Relaxed structures: I-42m Cu2CdSiTe4(001) on P4/nmm SnO(001)

2 cells of Cu2CdSiTe4(001) on 5 of SnO(001), with [110] along [120]; the film is strained by −1.9% and −1.9% in the plane and +2.6% along its normal. The learned potential PET-MAD placed the film on the substrate, for up to three pairs of terminations. DFT then relaxed up to 6 Å on each side of the interface, with the rest of the substrate held and the rest of the film rigid, and the same atoms of each slab alone.

The interface (8 Cd, 16 Cu, 50 O, 8 Si, 50 Sn and 32 Te atoms), relaxed in r2SCAN+rVV10:
164
Lattice="3.7972 7.5945 0 -7.5945 3.7972 0 0 0 60.48" pbc="T T F"
Sn -3.802 1.901 6.993
Sn -0.005 1.901 6.993
Sn -3.802 5.698 6.993
Sn -0.005 5.698 6.993
Sn -3.802 9.496 6.993
O -0.006 0.004 8.155
O -1.905 1.902 8.155
O -3.803 3.801 8.155
O -0.006 3.801 8.155
O -5.702 5.699 8.155
O -1.905 5.699 8.155
O 1.892 5.699 8.155
O -3.803 7.598 8.155
O -0.006 7.598 8.155
O -1.905 9.496 8.155
Sn -5.7 3.8 9.307
Sn -1.903 3.8 9.307
Sn 1.894 3.8 9.307
Sn -1.903 7.598 9.307
Sn 1.894 7.598 9.307
Sn -3.797 1.899 11.899
Sn 0 1.899 11.899
Sn -3.797 5.696 11.899
Sn 0 5.696 11.899
Sn -3.797 9.493 11.899
O 0 0 13.051
O -1.899 1.899 13.051
O -3.797 3.797 13.051
O 0 3.797 13.051
O -5.696 5.696 13.051
O -1.899 5.696 13.051
O 1.899 5.696 13.051
O -3.797 7.594 13.051
O 0 7.594 13.051
O -1.899 9.493 13.051
Sn -5.696 3.797 14.202
Sn -1.899 3.797 14.202
Sn 1.899 3.797 14.202
Sn -1.899 7.594 14.202
Sn 1.899 7.594 14.202
Sn -3.797 1.899 16.67
Sn 0 1.899 16.67
Sn -3.797 5.696 16.67
Sn 0 5.696 16.67
Sn -3.797 9.493 16.67
O 0 0 17.821
O -1.899 1.899 17.821
O -3.797 3.797 17.821
O 0 3.797 17.821
O -5.696 5.696 17.821
O -1.899 5.696 17.821
O 1.899 5.696 17.821
O -3.797 7.594 17.821
O 0 7.594 17.821
O -1.899 9.493 17.821
Sn -5.696 3.797 18.973
Sn -1.899 3.797 18.973
Sn 1.899 3.797 18.973
Sn -1.899 7.594 18.973
Sn 1.899 7.594 18.973
Sn -3.797 1.899 21.44
Sn 0 1.899 21.44
Sn -3.797 5.696 21.44
Sn 0 5.696 21.44
Sn -3.797 9.493 21.44
O 0 0 22.592
O -1.899 1.899 22.592
O -3.797 3.797 22.592
O 0 3.797 22.592
O -5.696 5.696 22.592
O -1.899 5.696 22.592
O 1.899 5.696 22.592
O -3.797 7.594 22.592
O 0 7.594 22.592
O -1.899 9.493 22.592
Sn -5.696 3.797 23.744
Sn -1.899 3.797 23.744
Sn 1.899 3.797 23.744
Sn -1.899 7.594 23.744
Sn 1.899 7.594 23.744
Sn -3.821 1.918 26.277
Sn 0.034 5.671 26.275
Sn 0.058 1.899 26.37
Sn -3.836 5.686 26.36
Sn -3.786 9.499 26.38
O 0.002 7.591 27.346
O -1.891 1.931 27.375
O -1.894 5.651 27.375
O -3.855 3.786 27.489
O 0.078 3.803 27.494
O 1.915 5.722 27.509
O -3.811 7.587 27.537
O -1.9 9.472 27.521
O -7.561 3.808 27.564
O -5.682 5.695 27.654
Sn -1.892 3.793 28.622
Sn -1.837 7.525 28.612
Sn 1.843 7.658 28.614
Sn -5.68 3.753 28.673
Sn 1.913 3.846 28.66
Cu -5.08 3.243 31.125
Cu 1.406 4.4 31.121
Te -0.228 2.729 31.992
Te -3.457 4.927 31.992
Te 2.241 6.594 32.022
Te -2.062 8.629 32.039
Si -1.838 3.83 33.644
Cd -5.638 5.73 33.597
Cd 0.096 7.614 33.554
Si -3.713 9.514 33.737
Te -0.93 5.589 35.247
Te -2.718 2.061 35.25
Te -6.633 3.709 35.298
Te -4.61 7.734 35.298
Cu -0.874 0.976 36.674
Cu -4.671 2.873 36.669
Cu 1.025 4.772 36.669
Cu -2.772 6.672 36.674
Te 0.219 2.806 38.074
Te -3.882 4.85 38.07
Te 1.814 6.748 38.07
Te -1.679 8.502 38.074
Cd -1.835 3.824 39.695
Si -5.629 5.723 39.693
Si 0.067 7.621 39.693
Cd -3.733 9.519 39.695
Te -2.85 1.77 41.317
Te -6.497 3.97 41.313
Te -0.801 5.869 41.313
Te -4.748 7.465 41.317
Cu -0.874 0.975 42.714
Cu -4.671 2.874 42.719
Cu 1.025 4.773 42.719
Cu -2.772 6.67 42.714
Te -0.085 2.951 44.115
Te -3.578 4.705 44.119
Te 2.118 6.603 44.119
Te -1.984 8.647 44.115
Si -1.832 3.824 45.738
Cd -5.632 5.722 45.739
Cd 0.064 7.621 45.739
Si -3.73 9.52 45.738
Te -2.699 2.072 47.358
Te -6.647 3.668 47.361
Te -0.951 5.567 47.361
Te -4.598 7.767 47.358
Cu -0.874 0.976 48.764
Cu -4.671 2.873 48.758
Cu 1.025 4.772 48.758
Cu -2.772 6.672 48.764
Te 0.196 2.799 50.158
Te -3.849 4.852 50.155
Te 1.846 6.75 50.155
Te -1.702 8.495 50.158
Si -5.625 5.72 51.748
Si 0.071 7.619 51.748
Cd -1.827 3.826 51.865
Cd -3.726 9.522 51.865
Cu -0.874 0.962 53.441
Te -3.12 1.832 53.415
Te -6.215 3.91 53.418
Te -0.519 5.809 53.418
Cu -2.773 6.657 53.441
Te -5.019 7.528 53.415

The strained slab of I-42m Cu2CdSiTe4(001) alone (8 Cd, 16 Cu, 8 Si and 32 Te atoms), relaxed in r2SCAN+rVV10:
64
Lattice="3.7972 7.5945 0 -7.5945 3.7972 0 0 0 34.56" pbc="T T F"
Cu -4.677 2.896 6.527
Cu 1.02 4.795 6.525
Te -0.234 2.748 6.558
Te -3.391 4.921 6.561
Te 2.305 6.82 6.558
Te -2.134 8.444 6.561
Cd -5.616 5.72 8.144
Cd 0.081 7.618 8.144
Si -1.817 3.824 8.241
Si -3.718 9.521 8.241
Te -2.715 2.059 9.84
Te -6.617 3.688 9.843
Te -0.921 5.586 9.843
Te -4.613 7.755 9.841
Cu -0.867 0.975 11.237
Cu -4.664 2.872 11.232
Cu 1.031 4.771 11.232
Cu -2.766 6.671 11.237
Te 0.226 2.805 12.637
Te -3.876 4.849 12.633
Te 1.82 6.747 12.633
Te -1.673 8.501 12.637
Cd -1.828 3.822 14.258
Si -5.622 5.722 14.256
Si 0.074 7.62 14.256
Cd -3.727 9.518 14.258
Te -2.843 1.768 15.88
Te -6.49 3.969 15.876
Te -0.794 5.868 15.876
Te -4.742 7.464 15.88
Cu -0.867 0.973 17.277
Cu -4.664 2.873 17.282
Cu 1.031 4.772 17.282
Cu -2.766 6.669 17.277
Te -0.078 2.95 18.678
Te -3.571 4.704 18.682
Te 2.125 6.602 18.682
Te -1.977 8.646 18.678
Si -1.825 3.823 20.301
Cd -5.625 5.721 20.303
Cd 0.071 7.62 20.303
Si -3.724 9.519 20.301
Te -2.692 2.071 21.921
Te -6.64 3.667 21.924
Te -0.944 5.566 21.924
Te -4.591 7.766 21.921
Cu -0.867 0.975 23.327
Cu -4.664 2.872 23.321
Cu 1.031 4.771 23.321
Cu -2.766 6.671 23.327
Te 0.203 2.798 24.721
Te -3.843 4.851 24.718
Te 1.853 6.749 24.718
Te -1.696 8.494 24.721
Si -5.618 5.719 26.312
Si 0.077 7.618 26.312
Cd -1.821 3.825 26.428
Cd -3.719 9.521 26.428
Cu -0.867 0.96 28.004
Te -3.113 1.831 27.979
Te -6.209 3.909 27.981
Te -0.513 5.808 27.981
Cu -2.766 6.656 28.004
Te -5.012 7.527 27.979
